Relaxed surfaces of CaCuSeF (P4/nmm)

Miller indices refer to the conventional cell with roughly a = 3.9 Å, c = 8.7 Å. A slab's termination, or an adsorbate's site, needn't be the most stable one. Unless it was free, the lattice is the bulk crystal's, which may come from another functional.

A (100) slab (6 Ca, 6 Cu, 6 F and 6 Se atoms), relaxed in r2SCAN:
24
Lattice="3.8848 0 0 0 8.6516 0 0 0 24.732" pbc="T T F"
F 0.971 3.942 7.386
Se 2.914 7.208 7.354
Ca 2.914 2.895 7.737
Cu 0.971 8.399 7.957
Ca 0.971 5.632 9.228
F 2.914 4.359 9.398
Se 0.971 1.578 9.506
Cu 2.914 8.414 9.529
F 0.971 4.35 11.335
Ca 2.914 3.066 11.422
Cu 0.971 8.595 11.403
Se 2.914 7.019 11.464
Cu 2.914 0.057 13.329
Se 0.971 1.632 13.268
Ca 0.971 5.585 13.31
F 2.914 4.301 13.397
Cu 0.971 0.237 15.203
Se 2.914 7.073 15.226
F 0.971 4.293 15.334
Ca 2.914 3.02 15.504
Cu 2.914 0.253 16.775
Ca 0.971 5.757 16.995
F 2.914 4.71 17.346
Se 0.971 1.444 17.378

A (100) slab (10 Ca, 10 Cu, 10 F and 10 Se atoms), relaxed in r2SCAN with the first 16 atoms held:
40
Lattice="3.8848 0 0 0 8.6516 0 0 0 32.5016" pbc="T T F"
Cu 2.914 0 13.337
Se 0.971 1.577 13.337
F 2.914 4.326 13.337
Ca 0.971 5.634 13.337
Cu 0.971 0 15.28
Ca 2.914 3.017 15.28
F 0.971 4.326 15.28
Se 2.914 7.074 15.28
Cu 2.914 0 17.222
Se 0.971 1.577 17.222
F 2.914 4.326 17.222
Ca 0.971 5.634 17.222
Cu 0.971 0 19.164
Ca 2.914 3.017 19.164
F 0.971 4.326 19.164
Se 2.914 7.074 19.164
F 0.971 3.933 7.383
Se 2.914 7.223 7.354
Ca 2.914 2.891 7.738
Cu 0.971 8.406 7.964
Ca 0.971 5.637 9.24
F 2.914 4.36 9.395
Se 0.971 1.585 9.521
Cu 2.914 8.431 9.531
F 0.971 4.349 11.341
Ca 2.914 3.067 11.413
Se 2.914 7.018 11.449
Cu 0.971 8.601 11.411
Cu 2.914 0.051 21.09
Se 0.971 1.633 21.053
Ca 0.971 5.584 21.089
F 2.914 4.303 21.16
Cu 0.971 0.22 22.971
Se 2.914 7.066 22.981
F 0.971 4.291 23.107
Ca 2.914 3.015 23.262
Cu 2.914 0.246 24.538
Ca 0.971 5.761 24.764
Se 0.971 1.428 25.148
F 2.914 4.718 25.118
